Relaxed structures from a DFT study of these cases:
- Si3H8 adsorbed on amorphous Si3N4 with 4.3 NH2 and 4.3 NH per nm²
- the reaction N-H* + Si3H8 → N-SiH2(SiH3)* + SiH4 on amorphous Si3N4 with 4.3 NH2 and 4.3 NH per nm²
- the reaction N-H* + Si3H8 → N-SiH(SiH3)2* + H2 on amorphous Si3N4 with 4.3 NH2 and 4.3 NH per nm²

They can include metastable forms and reference structures, such as a clean host or a free molecule. Learned potentials proposed many of the starting structures, and made any amorphous part.

A slab (H36N46Si34), relaxed in r2SCAN+rVV10 with the first 39 atoms held:
116
Lattice="10.7284 0 0 0.5929 10.8538 0 0 0 30" pbc="T T F"
H 2.188 4.547 6
H 5.754 2.33 6.18
H 10.494 4.26 6.169
H 3.997 7.335 6.398
H 6.981 8.052 6.418
H 3.483 2.948 6.589
H 6.258 10.457 6.727
H 5.228 4.858 6.786
Si 1.007 4.578 6.898
H 1.956 8.568 7.009
H 10.335 1.802 7.178
N 3.734 6.919 7.282
Si 5.192 1.868 7.478
N 3.711 2.662 7.536
N 8.811 6.255 7.483
H 2.967 10.382 7.474
N 5.474 0.144 7.553
H 8.732 0.884 7.606
H 11.187 8.916 7.608
N 0.959 6.191 7.706
Si 7.428 7.49 7.714
N 8.138 0.096 7.828
Si 4.791 5.75 7.882
Si 2.231 7.385 7.867
N 10.335 8.554 8.019
N 1.193 3.546 8.276
Si 10.277 6.88 8.401
N 3.258 10.443 8.433
Si 10.619 2.415 8.501
N 6.178 6.616 8.522
Si 6.696 0.455 8.708
N 6.376 2.136 8.84
Si 2.89 3.427 8.774
Si 9.291 9.658 8.783
Si 8.696 4.95 8.914
N 7.897 8.588 8.904
N 9.094 3.269 8.985
N 3.942 4.813 9.137
N 2.371 7.853 9.543
Si 2.255 0.796 9.611
N 0.536 1.143 9.563
Si 3.473 9.262 9.639
Si 7.491 3.033 9.842
N 9.796 5.97 9.79
N 7.276 4.75 9.899
N 3.073 2.263 9.996
N 4.974 8.639 9.991
Si 6.623 8.93 10.008
Si 6.407 6.204 10.219
N 7.101 10.533 10.338
N 9.65 10.523 10.299
Si 3.92 5.081 10.823
N 3.397 10.564 10.809
Si 10.525 0.265 10.896
Si 2.003 7.076 11.115
N 6.941 7.64 11.146
N 4.997 6.274 11.229
N 2.309 5.344 11.291
N 7.771 2.46 11.463
Si 10.054 5.751 11.451
Si 8.434 10.297 11.482
Si 3.642 2.438 11.622
N 4.643 3.773 11.601
Si 4.782 7.949 11.634
N 0.963 9.677 11.607
N 10.529 4.111 11.816
N 0.415 7.045 11.758
N 3.078 8.022 12.147
N 4.719 1.244 12.223
N 10.452 1.353 12.27
Si 9.421 2.784 12.269
N 8.97 8.822 12.3
Si 4.325 10.702 12.277
Si 1.461 4.26 12.398
Si 10.641 8.559 12.404
Si 6.427 1.736 12.523
H 5.04 4.042 12.493
N 8.754 6.044 12.528
N 2.213 2.691 12.583
Si 7.9 7.497 12.561
N 5.226 9.29 12.69
H 6.189 9.586 12.821
N 7.265 0.274 12.853
Si 2.132 9.361 12.852
H 8.514 5.275 13.148
Si 1.243 1.401 13.231
N 2.907 10.837 13.325
H 8.179 10.853 13.769
N 6.225 2.722 13.903
N 8.978 3.258 13.877
N 0.836 8.808 13.869
N 1.566 4.971 13.973
N 6.99 7.453 14.006
H 6.768 3.55 14.089
H 4.585 5.345 14.06
H 1.228 5.921 14.055
H 6.268 8.116 14.244
H 8.414 2.606 14.41
H 5.329 2.712 14.365
H 9.812 3.453 14.422
H 0.922 8.169 14.644
H 1.202 4.403 14.728
N 0.729 1.844 14.821
H 7.42 7.048 14.823
H 10.657 1.317 15.148
H 3.879 8.611 15.359
H 1.463 1.757 15.513
Si 4.575 5.474 15.532
H 3.63 2.416 15.788
H 5.987 5.474 16.018
H 2.065 7.264 16.225
Si 3.541 7.449 16.222
Si 3.539 3.666 16.595
H 2.1 3.917 16.868
H 3.946 7.757 17.62
H 4.203 3.401 17.899

A slab (H36N46Si34), relaxed in r2SCAN+rVV10 with the first 39 atoms held:
116
Lattice="10.7284 0 0 0.5929 10.8538 0 0 0 30" pbc="T T F"
H 2.188 4.547 6
H 5.754 2.33 6.18
H 10.494 4.26 6.169
H 3.997 7.335 6.398
H 6.981 8.052 6.418
H 3.483 2.948 6.589
H 6.258 10.457 6.727
H 5.228 4.858 6.786
Si 1.007 4.578 6.898
H 1.956 8.568 7.009
H 10.335 1.802 7.178
N 3.734 6.919 7.282
Si 5.192 1.868 7.478
N 3.711 2.662 7.536
N 8.811 6.255 7.483
H 2.967 10.382 7.474
N 5.474 0.144 7.553
H 8.732 0.884 7.606
H 11.187 8.916 7.608
N 0.959 6.191 7.706
Si 7.428 7.49 7.714
N 8.138 0.096 7.828
Si 4.791 5.75 7.882
Si 2.231 7.385 7.867
N 10.335 8.554 8.019
N 1.193 3.546 8.276
Si 10.277 6.88 8.401
N 3.258 10.443 8.433
Si 10.619 2.415 8.501
N 6.178 6.616 8.522
Si 6.696 0.455 8.708
N 6.376 2.136 8.84
Si 2.89 3.427 8.774
Si 9.291 9.658 8.783
Si 8.696 4.95 8.914
N 7.897 8.588 8.904
N 9.094 3.269 8.985
N 3.942 4.813 9.137
N 2.371 7.853 9.543
Si 2.261 0.795 9.616
N 0.539 1.137 9.561
Si 3.487 9.26 9.628
Si 7.496 3.03 9.837
N 9.802 5.962 9.787
N 7.275 4.741 9.892
N 3.075 2.262 9.999
N 4.981 8.626 9.999
Si 6.64 8.917 10.041
Si 6.425 6.201 10.216
N 7.103 10.531 10.344
N 9.646 10.519 10.316
Si 3.921 5.098 10.823
N 3.427 10.558 10.805
Si 10.526 0.266 10.898
Si 1.964 7.072 11.104
N 7.038 7.589 11.101
N 5.012 6.286 11.243
N 2.298 5.349 11.279
Si 10.034 5.743 11.447
N 7.788 2.458 11.455
Si 8.425 10.336 11.51
Si 3.656 2.451 11.621
N 4.64 3.792 11.592
Si 4.702 7.945 11.616
N 0.964 9.68 11.611
N 10.524 4.109 11.816
N 11.109 7.053 11.764
N 3.035 7.996 12.144
N 4.742 1.27 12.238
N 10.485 1.356 12.269
Si 9.432 2.77 12.271
Si 4.379 10.708 12.259
Si 1.456 4.259 12.382
Si 10.637 8.577 12.426
N 8.959 8.863 12.377
Si 6.451 1.774 12.538
H 5.091 4.019 12.473
N 8.726 6.02 12.514
Si 7.919 7.508 12.549
N 2.228 2.706 12.584
N 5.266 9.281 12.583
Si 2.145 9.37 12.839
N 7.386 0.389 12.896
Si 1.273 1.405 13.226
H 8.582 5.32 13.233
N 2.941 10.839 13.308
H 5.756 9.112 13.455
H 7.858 10.676 13.722
N 6.196 2.862 13.831
N 9.006 3.195 13.905
N 0.861 8.816 13.879
N 1.529 4.982 13.961
H 4.345 5.756 14.031
H 1.097 5.895 14.033
N 7.045 7.638 14.044
H 6.921 3.46 14.196
H 6.479 6.843 14.316
H 8.557 2.436 14.408
H 5.404 2.738 14.44
H 9.853 3.411 14.421
H 0.962 8.151 14.633
H 1.191 4.381 14.704
N 0.797 1.849 14.833
H 7.622 7.901 14.833
H 10.774 1.279 15.201
H 4.112 9.151 15.244
H 3.707 3.814 15.414
Si 4.139 5.234 15.401
H 1.571 1.79 15.485
H 5.494 5.251 16.05
H 1.425 6.722 16.323
Si 3.82 8.785 16.65
Si 2.855 6.656 16.734
H 2.943 9.826 17.248
H 5.102 8.756 17.403
H 2.877 6.175 18.144

A slab (H36N46Si34), relaxed in r2SCAN+rVV10 with the first 39 atoms held:
116
Lattice="10.7284 0 0 0.5929 10.8538 0 0 0 30" pbc="T T F"
H 2.188 4.547 6
H 5.754 2.33 6.18
H 10.494 4.26 6.169
H 3.997 7.335 6.398
H 6.981 8.052 6.418
H 3.483 2.948 6.589
H 6.258 10.457 6.727
H 5.228 4.858 6.786
Si 1.007 4.578 6.898
H 1.956 8.568 7.009
H 10.335 1.802 7.178
N 3.734 6.919 7.282
Si 5.192 1.868 7.478
N 3.711 2.662 7.536
N 8.811 6.255 7.483
H 2.967 10.382 7.474
N 5.474 0.144 7.553
H 8.732 0.884 7.606
H 11.187 8.916 7.608
N 0.959 6.191 7.706
Si 7.428 7.49 7.714
N 8.138 0.096 7.828
Si 4.791 5.75 7.882
Si 2.231 7.385 7.867
N 10.335 8.554 8.019
N 1.193 3.546 8.276
Si 10.277 6.88 8.401
N 3.258 10.443 8.433
Si 10.619 2.415 8.501
N 6.178 6.616 8.522
Si 6.696 0.455 8.708
N 6.376 2.136 8.84
Si 2.89 3.427 8.774
Si 9.291 9.658 8.783
Si 8.696 4.95 8.914
N 7.897 8.588 8.904
N 9.094 3.269 8.985
N 3.942 4.813 9.137
N 2.371 7.853 9.543
Si 2.261 0.795 9.615
N 0.538 1.136 9.56
Si 3.487 9.26 9.628
Si 7.496 3.03 9.836
N 9.802 5.962 9.787
N 7.274 4.741 9.891
N 3.074 2.262 9.999
N 4.981 8.627 10.001
Si 6.64 8.916 10.041
Si 6.426 6.201 10.216
N 7.102 10.53 10.344
N 9.645 10.518 10.316
Si 3.922 5.098 10.823
N 3.426 10.558 10.805
Si 10.526 0.265 10.897
Si 1.963 7.073 11.105
N 7.042 7.588 11.098
N 5.013 6.287 11.243
N 2.298 5.35 11.28
Si 10.034 5.743 11.448
N 7.789 2.458 11.455
Si 8.424 10.335 11.511
Si 3.656 2.452 11.621
N 4.641 3.792 11.59
Si 4.701 7.946 11.617
N 0.964 9.679 11.61
N 10.526 4.111 11.821
N 11.108 7.054 11.764
N 3.034 7.996 12.146
N 4.742 1.27 12.236
N 10.486 1.356 12.268
Si 9.434 2.77 12.271
Si 4.379 10.708 12.258
Si 1.459 4.263 12.388
Si 10.635 8.578 12.427
N 8.957 8.863 12.38
Si 6.452 1.774 12.536
H 5.091 4.018 12.472
N 8.723 6.018 12.513
Si 7.918 7.506 12.549
N 2.229 2.708 12.586
N 5.268 9.281 12.583
Si 2.144 9.371 12.839
N 7.387 0.39 12.897
Si 1.274 1.405 13.225
H 8.586 5.321 13.236
N 2.943 10.839 13.308
H 5.735 9.11 13.467
H 7.85 10.673 13.72
N 6.191 2.863 13.828
N 9.005 3.189 13.906
N 0.86 8.82 13.879
N 1.538 4.988 13.964
H 4.384 5.713 13.974
H 1.116 5.905 14.04
N 7.037 7.625 14.042
H 6.921 3.446 14.206
H 6.475 6.821 14.298
H 8.562 2.425 14.405
H 5.412 2.714 14.448
H 9.852 3.405 14.423
H 0.962 8.163 14.639
H 1.206 4.391 14.714
N 0.797 1.848 14.832
H 7.609 7.876 14.838
H 10.771 1.278 15.198
H 3.707 3.823 15.412
Si 4.2 5.221 15.358
H 4.173 9.381 15.391
H 1.569 1.785 15.486
H 5.571 5.195 15.971
H 1.611 6.911 16.318
Si 3.032 6.714 16.717
Si 4.156 8.764 16.739
H 5.56 8.532 17.175
H 3.528 9.716 17.692
H 3.017 6.183 18.11

A slab (H36N46Si34), relaxed in r2SCAN+rVV10 with the first 39 atoms held:
116
Lattice="10.7284 0 0 0.5929 10.8538 0 0 0 30" pbc="T T F"
H 2.188 4.547 6
H 5.754 2.33 6.18
H 10.494 4.26 6.169
H 3.997 7.335 6.398
H 6.981 8.052 6.418
H 3.483 2.948 6.589
H 6.258 10.457 6.727
H 5.228 4.858 6.786
Si 1.007 4.578 6.898
H 1.956 8.568 7.009
H 10.335 1.802 7.178
N 3.734 6.919 7.282
Si 5.192 1.868 7.478
N 3.711 2.662 7.536
N 8.811 6.255 7.483
H 2.967 10.382 7.474
N 5.474 0.144 7.553
H 8.732 0.884 7.606
H 11.187 8.916 7.608
N 0.959 6.191 7.706
Si 7.428 7.49 7.714
N 8.138 0.096 7.828
Si 4.791 5.75 7.882
Si 2.231 7.385 7.867
N 10.335 8.554 8.019
N 1.193 3.546 8.276
Si 10.277 6.88 8.401
N 3.258 10.443 8.433
Si 10.619 2.415 8.501
N 6.178 6.616 8.522
Si 6.696 0.455 8.708
N 6.376 2.136 8.84
Si 2.89 3.427 8.774
Si 9.291 9.658 8.783
Si 8.696 4.95 8.914
N 7.897 8.588 8.904
N 9.094 3.269 8.985
N 3.942 4.813 9.137
N 2.371 7.853 9.543
Si 2.26 0.795 9.616
N 0.538 1.138 9.562
Si 3.483 9.261 9.63
Si 7.496 3.029 9.838
N 9.803 5.959 9.788
N 7.274 4.74 9.892
N 3.078 2.26 9.995
N 4.978 8.626 9.995
Si 6.638 8.918 10.038
Si 6.424 6.199 10.216
N 7.101 10.531 10.344
N 9.644 10.519 10.316
Si 3.915 5.098 10.822
N 3.422 10.56 10.811
Si 10.523 0.269 10.898
Si 1.96 7.069 11.097
N 7.033 7.59 11.1
N 5.011 6.283 11.247
N 2.289 5.347 11.263
N 7.788 2.459 11.458
Si 10.04 5.743 11.452
Si 8.423 10.34 11.511
Si 3.653 2.447 11.619
N 4.629 3.793 11.596
Si 4.7 7.943 11.609
N 0.964 9.685 11.614
N 10.533 4.114 11.839
N 11.108 7.059 11.756
N 3.032 7.995 12.132
N 4.742 1.268 12.236
N 10.478 1.355 12.271
Si 9.433 2.775 12.278
Si 4.381 10.705 12.262
Si 1.473 4.263 12.398
Si 10.635 8.578 12.42
N 8.957 8.864 12.373
Si 6.448 1.776 12.543
H 5.078 4.029 12.474
N 8.728 6.026 12.514
Si 7.918 7.509 12.542
N 2.224 2.691 12.578
N 5.258 9.273 12.584
Si 2.146 9.364 12.837
N 7.383 0.391 12.899
Si 1.266 1.402 13.226
H 8.584 5.324 13.232
N 2.947 10.828 13.329
H 5.789 9.12 13.434
H 7.849 10.676 13.724
N 6.194 2.858 13.84
N 8.996 3.206 13.907
N 1.645 4.986 13.95
N 0.859 8.811 13.875
N 7.034 7.647 14.035
H 1.377 5.954 14.054
H 6.9 3.493 14.176
H 6.369 6.912 14.248
H 8.541 2.456 14.416
H 5.345 2.83 14.38
H 9.842 3.43 14.423
H 0.946 8.145 14.63
H 3.791 7.512 14.738
N 0.772 1.856 14.821
H 1.383 4.438 14.756
H 7.624 7.783 14.846
H 5.736 10.734 14.995
H 10.733 1.301 15.18
H 1.527 1.81 15.494
H 3.787 1.762 15.658
Si 4.356 0.462 16.108
Si 3.711 7.638 16.213
H 1.947 10.256 16.414
H 2.62 6.756 16.71
H 4.993 7.172 16.807
Si 3.297 9.843 16.872
H 5.31 0.751 17.214
H 3.297 9.874 18.364

A slab (H36N46Si34), relaxed in r2SCAN+rVV10 with the first 39 atoms held:
116
Lattice="10.7284 0 0 0.5929 10.8538 0 0 0 30" pbc="T T F"
H 2.188 4.547 6
H 5.754 2.33 6.18
H 10.494 4.26 6.169
H 3.997 7.335 6.398
H 6.981 8.052 6.418
H 3.483 2.948 6.589
H 6.258 10.457 6.727
H 5.228 4.858 6.786
Si 1.007 4.578 6.898
H 1.956 8.568 7.009
H 10.335 1.802 7.178
N 3.734 6.919 7.282
Si 5.192 1.868 7.478
N 3.711 2.662 7.536
N 8.811 6.255 7.483
H 2.967 10.382 7.474
N 5.474 0.144 7.553
H 8.732 0.884 7.606
H 11.187 8.916 7.608
N 0.959 6.191 7.706
Si 7.428 7.49 7.714
N 8.138 0.096 7.828
Si 4.791 5.75 7.882
Si 2.231 7.385 7.867
N 10.335 8.554 8.019
N 1.193 3.546 8.276
Si 10.277 6.88 8.401
N 3.258 10.443 8.433
Si 10.619 2.415 8.501
N 6.178 6.616 8.522
Si 6.696 0.455 8.708
N 6.376 2.136 8.84
Si 2.89 3.427 8.774
Si 9.291 9.658 8.783
Si 8.696 4.95 8.914
N 7.897 8.588 8.904
N 9.094 3.269 8.985
N 3.942 4.813 9.137
N 2.371 7.853 9.543
Si 2.262 0.795 9.616
N 0.54 1.137 9.56
Si 3.486 9.261 9.63
Si 7.496 3.03 9.837
N 9.802 5.962 9.786
N 7.275 4.741 9.892
N 3.074 2.262 9.999
N 4.98 8.628 10.003
Si 6.64 8.916 10.042
Si 6.425 6.2 10.215
N 7.102 10.53 10.344
N 9.645 10.522 10.315
Si 3.923 5.096 10.822
N 3.427 10.56 10.807
Si 10.527 0.266 10.896
Si 1.964 7.072 11.105
N 7.041 7.587 11.098
N 5.012 6.286 11.243
N 2.3 5.348 11.281
Si 10.035 5.743 11.446
N 7.789 2.458 11.456
Si 8.425 10.337 11.509
Si 3.659 2.45 11.62
N 4.645 3.79 11.587
Si 4.701 7.945 11.619
N 0.967 9.679 11.605
N 10.526 4.109 11.817
N 11.109 7.052 11.763
N 3.034 7.996 12.145
N 4.743 1.268 12.237
N 10.488 1.356 12.269
Si 9.434 2.77 12.272
Si 4.379 10.705 12.262
Si 1.459 4.259 12.383
Si 10.635 8.579 12.42
N 8.958 8.863 12.371
Si 6.452 1.773 12.539
H 5.093 4.017 12.47
N 8.727 6.02 12.513
Si 7.92 7.508 12.546
N 2.233 2.707 12.588
N 5.266 9.278 12.589
Si 2.142 9.37 12.841
N 7.388 0.389 12.897
Si 1.276 1.404 13.227
H 8.585 5.321 13.235
N 2.944 10.836 13.314
H 5.738 9.108 13.471
H 7.851 10.67 13.719
N 6.189 2.859 13.833
N 9.004 3.195 13.905
H 4.353 5.684 13.921
N 0.851 8.824 13.872
N 1.51 4.98 13.969
H 0.992 5.849 14.031
N 7.047 7.633 14.044
H 6.911 3.455 14.207
H 6.474 6.836 14.296
H 8.554 2.436 14.406
H 5.399 2.724 14.441
H 9.849 3.413 14.426
H 0.949 8.167 14.631
H 1.184 4.34 14.688
N 0.798 1.855 14.832
H 7.639 7.855 14.835
H 10.767 1.292 15.199
Si 4.21 5.301 15.342
H 1.567 1.793 15.489
H 3.72 3.91 15.508
H 5.596 5.314 15.918
H 10.573 6.602 15.945
H 2.99 8.176 15.912
Si 2.983 6.85 16.593
Si 0.773 6.211 17.043
H 0.682 4.734 17.193
H 3.652 7.04 17.912
H 11.007 6.84 18.295

A slab (H36N46Si34), relaxed in r2SCAN+rVV10 with the first 39 atoms held:
116
Lattice="10.7284 0 0 0.5929 10.8538 0 0 0 30" pbc="T T F"
H 2.188 4.547 6
H 5.754 2.33 6.18
H 10.494 4.26 6.169
H 3.997 7.335 6.398
H 6.981 8.052 6.418
H 3.483 2.948 6.589
H 6.258 10.457 6.727
H 5.228 4.858 6.786
Si 1.007 4.578 6.898
H 1.956 8.568 7.009
H 10.335 1.802 7.178
N 3.734 6.919 7.282
Si 5.192 1.868 7.478
N 3.711 2.662 7.536
N 8.811 6.255 7.483
H 2.967 10.382 7.474
N 5.474 0.144 7.553
H 8.732 0.884 7.606
H 11.187 8.916 7.608
N 0.959 6.191 7.706
Si 7.428 7.49 7.714
N 8.138 0.096 7.828
Si 4.791 5.75 7.882
Si 2.231 7.385 7.867
N 10.335 8.554 8.019
N 1.193 3.546 8.276
Si 10.277 6.88 8.401
N 3.258 10.443 8.433
Si 10.619 2.415 8.501
N 6.178 6.616 8.522
Si 6.696 0.455 8.708
N 6.376 2.136 8.84
Si 2.89 3.427 8.774
Si 9.291 9.658 8.783
Si 8.696 4.95 8.914
N 7.897 8.588 8.904
N 9.094 3.269 8.985
N 3.942 4.813 9.137
N 2.371 7.853 9.543
Si 2.263 0.795 9.616
N 0.541 1.137 9.556
Si 3.487 9.261 9.629
Si 7.495 3.03 9.836
N 9.803 5.96 9.787
N 7.274 4.741 9.89
N 3.073 2.264 10.001
N 4.98 8.626 10.004
Si 6.639 8.916 10.041
Si 6.425 6.2 10.216
N 7.101 10.531 10.342
N 9.645 10.526 10.31
Si 3.921 5.097 10.824
N 3.429 10.559 10.806
Si 10.527 0.269 10.891
Si 1.964 7.072 11.105
N 7.039 7.589 11.099
N 5.012 6.285 11.245
N 2.299 5.35 11.286
Si 10.036 5.744 11.449
N 7.787 2.459 11.454
Si 8.425 10.344 11.504
Si 3.653 2.45 11.625
N 4.637 3.791 11.594
Si 4.701 7.944 11.621
N 0.97 9.682 11.598
N 10.529 4.115 11.833
N 11.108 7.056 11.76
N 3.033 7.994 12.149
N 4.741 1.269 12.239
N 10.481 1.358 12.259
Si 9.431 2.773 12.271
Si 4.379 10.706 12.262
Si 1.464 4.263 12.399
Si 10.636 8.584 12.412
N 8.96 8.87 12.359
Si 6.45 1.774 12.535
H 5.091 4.018 12.472
N 8.719 6.02 12.506
Si 7.927 7.515 12.541
N 2.225 2.702 12.592
N 5.265 9.278 12.59
Si 2.142 9.373 12.838
N 7.387 0.392 12.895
Si 1.265 1.398 13.224
H 8.6 5.334 13.244
N 2.943 10.838 13.311
H 5.735 9.106 13.473
H 7.841 10.67 13.712
N 6.192 2.854 13.833
N 8.995 3.197 13.903
N 0.846 8.832 13.867
N 1.563 4.98 13.98
H 4.51 5.52 14.012
H 1.196 5.922 14.047
N 7.082 7.664 14.051
H 6.899 3.475 14.193
H 8.529 2.446 14.4
H 5.376 2.746 14.411
H 9.841 3.398 14.428
H 6.592 6.84 14.377
H 0.931 8.198 14.647
H 1.172 4.409 14.72
N 0.741 1.808 14.822
H 7.671 7.994 14.806
H 10.673 1.258 15.123
H 3.625 8.659 15.435
H 1.472 1.693 15.514
Si 4.443 5.555 15.49
H 3.62 2.454 15.594
H 5.858 5.642 15.978
H 1.884 7.236 16.32
Si 3.353 7.464 16.274
Si 3.54 3.646 16.483
H 2.117 3.842 16.858
H 4.296 3.33 17.725
H 3.797 7.75 17.665

A slab (H28N46Si31), relaxed in r2SCAN+rVV10 with the first 39 atoms held:
105
Lattice="10.7284 0 0 0.5929 10.8538 0 0 0 30" pbc="T T F"
H 2.188 4.547 6
H 5.754 2.33 6.18
H 10.494 4.26 6.169
H 3.997 7.335 6.398
H 6.981 8.052 6.418
H 3.483 2.948 6.589
H 6.258 10.457 6.727
H 5.228 4.858 6.786
Si 1.007 4.578 6.898
H 1.956 8.568 7.009
H 10.335 1.802 7.178
N 3.734 6.919 7.282
Si 5.192 1.868 7.478
N 3.711 2.662 7.536
N 8.811 6.255 7.483
H 2.967 10.382 7.474
N 5.474 0.144 7.553
H 8.732 0.884 7.606
H 11.187 8.916 7.608
N 0.959 6.191 7.706
Si 7.428 7.49 7.714
N 8.138 0.096 7.828
Si 4.791 5.75 7.882
Si 2.231 7.385 7.867
N 10.335 8.554 8.019
N 1.193 3.546 8.276
Si 10.277 6.88 8.401
N 3.258 10.443 8.433
Si 10.619 2.415 8.501
N 6.178 6.616 8.522
Si 6.696 0.455 8.708
N 6.376 2.136 8.84
Si 2.89 3.427 8.774
Si 9.291 9.658 8.783
Si 8.696 4.95 8.914
N 7.897 8.588 8.904
N 9.094 3.269 8.985
N 3.942 4.813 9.137
N 2.371 7.853 9.543
Si 2.254 0.796 9.612
N 0.534 1.143 9.567
Si 3.473 9.262 9.639
Si 7.492 3.033 9.843
N 9.797 5.968 9.789
N 7.276 4.75 9.899
N 3.076 2.261 9.994
N 4.974 8.64 9.992
Si 6.623 8.929 10.009
Si 6.405 6.203 10.218
N 7.101 10.532 10.34
N 9.648 10.519 10.304
Si 3.915 5.084 10.821
N 3.395 10.564 10.811
Si 10.521 0.265 10.901
Si 1.999 7.075 11.111
N 6.943 7.638 11.145
N 4.995 6.275 11.228
N 2.299 5.343 11.274
N 7.77 2.463 11.466
Si 10.056 5.749 11.45
Si 8.431 10.296 11.489
Si 3.64 2.437 11.62
N 4.633 3.779 11.61
Si 4.777 7.948 11.632
N 0.957 9.678 11.617
N 10.53 4.11 11.814
N 0.412 7.046 11.757
N 3.075 8.022 12.14
N 4.719 1.245 12.224
N 10.449 1.351 12.277
Si 9.422 2.786 12.271
N 8.963 8.821 12.316
Si 4.325 10.7 12.278
Si 1.464 4.26 12.395
Si 10.638 8.555 12.412
Si 6.425 1.742 12.526
H 5.021 4.056 12.503
N 8.758 6.04 12.526
N 2.209 2.684 12.575
Si 7.895 7.488 12.564
N 5.222 9.285 12.694
Si 2.133 9.356 12.85
H 6.185 9.575 12.834
N 7.266 0.281 12.857
H 8.517 5.27 13.144
Si 1.243 1.399 13.23
N 2.906 10.833 13.327
H 8.171 10.852 13.773
N 6.222 2.736 13.905
N 8.985 3.26 13.882
N 0.844 8.796 13.876
N 1.603 4.967 13.955
N 6.974 7.411 14
H 6.774 3.561 14.076
H 1.3 5.924 14.068
H 6.221 8.039 14.234
H 8.429 2.605 14.419
H 5.32 2.757 14.354
H 9.822 3.466 14.418
H 0.942 8.131 14.629
H 1.342 4.396 14.747
N 0.757 1.848 14.83
H 7.406 7.013 14.819
H 10.693 1.319 15.173
H 1.508 1.745 15.503

A slab (H32N46Si33), relaxed in r2SCAN+rVV10 with the first 39 atoms held:
111
Lattice="10.7284 0 0 0.5929 10.8538 0 0 0 30" pbc="T T F"
H 2.188 4.547 6
H 5.754 2.33 6.18
H 10.494 4.26 6.169
H 3.997 7.335 6.398
H 6.981 8.052 6.418
H 3.483 2.948 6.589
H 6.258 10.457 6.727
H 5.228 4.858 6.786
Si 1.007 4.578 6.898
H 1.956 8.568 7.009
H 10.335 1.802 7.178
N 3.734 6.919 7.282
Si 5.192 1.868 7.478
N 3.711 2.662 7.536
N 8.811 6.255 7.483
H 2.967 10.382 7.474
N 5.474 0.144 7.553
H 8.732 0.884 7.606
H 11.187 8.916 7.608
N 0.959 6.191 7.706
Si 7.428 7.49 7.714
N 8.138 0.096 7.828
Si 4.791 5.75 7.882
Si 2.231 7.385 7.867
N 10.335 8.554 8.019
N 1.193 3.546 8.276
Si 10.277 6.88 8.401
N 3.258 10.443 8.433
Si 10.619 2.415 8.501
N 6.178 6.616 8.522
Si 6.696 0.455 8.708
N 6.376 2.136 8.84
Si 2.89 3.427 8.774
Si 9.291 9.658 8.783
Si 8.696 4.95 8.914
N 7.897 8.588 8.904
N 9.094 3.269 8.985
N 3.942 4.813 9.137
N 2.371 7.853 9.543
Si 2.266 0.797 9.616
N 0.543 1.137 9.553
Si 3.486 9.261 9.629
Si 7.498 3.028 9.839
N 9.794 5.967 9.782
N 7.275 4.74 9.894
N 3.076 2.264 10.003
N 4.98 8.624 10.001
Si 6.639 8.917 10.042
Si 6.425 6.2 10.217
N 7.101 10.532 10.345
N 9.645 10.524 10.314
Si 3.921 5.089 10.827
N 3.434 10.562 10.807
Si 10.533 0.267 10.887
Si 1.967 7.057 11.097
N 7.039 7.59 11.101
N 5.012 6.281 11.249
N 2.297 5.334 11.285
Si 10.028 5.745 11.438
N 7.792 2.457 11.46
Si 8.424 10.347 11.509
Si 3.646 2.448 11.634
N 4.632 3.788 11.607
Si 4.699 7.942 11.617
N 0.98 9.668 11.568
N 11.108 7.052 11.74
N 10.511 4.113 11.79
N 3.031 7.985 12.142
N 4.737 1.271 12.257
N 10.491 1.35 12.26
Si 9.445 2.761 12.27
Si 4.38 10.702 12.266
Si 1.427 4.241 12.386
Si 10.637 8.579 12.376
N 8.965 8.869 12.369
Si 6.454 1.776 12.549
H 5.106 4.006 12.48
N 8.728 6.03 12.513
Si 7.921 7.517 12.548
N 2.211 2.696 12.593
N 5.26 9.272 12.59
Si 2.139 9.359 12.824
N 7.385 0.388 12.901
H 8.562 5.333 13.228
Si 1.266 1.373 13.257
N 2.938 10.812 13.314
H 5.766 9.118 13.455
H 7.895 10.686 13.74
N 6.226 2.899 13.823
N 9.097 3.195 13.921
N 0.859 8.763 13.851
N 1.296 4.859 14.002
N 7.058 7.662 14.047
H 1.003 5.826 14.09
H 7.046 3.36 14.197
H 9.853 3.755 14.308
H 6.422 6.913 14.293
H 8.897 2.42 14.542
H 5.516 2.704 14.512
H 2.108 4.712 14.587
H 7.655 7.849 14.843
N 0.829 1.516 14.911
H 0.373 2.352 15.243
H 1.584 1.271 15.536
Si 11.1 8.729 15.482
H 9.897 9.587 15.713
H 10.649 7.352 15.872
H 3.261 9.899 16.227
Si 2.077 9.377 16.961
H 2.534 8.228 17.79
H 1.608 10.44 17.889
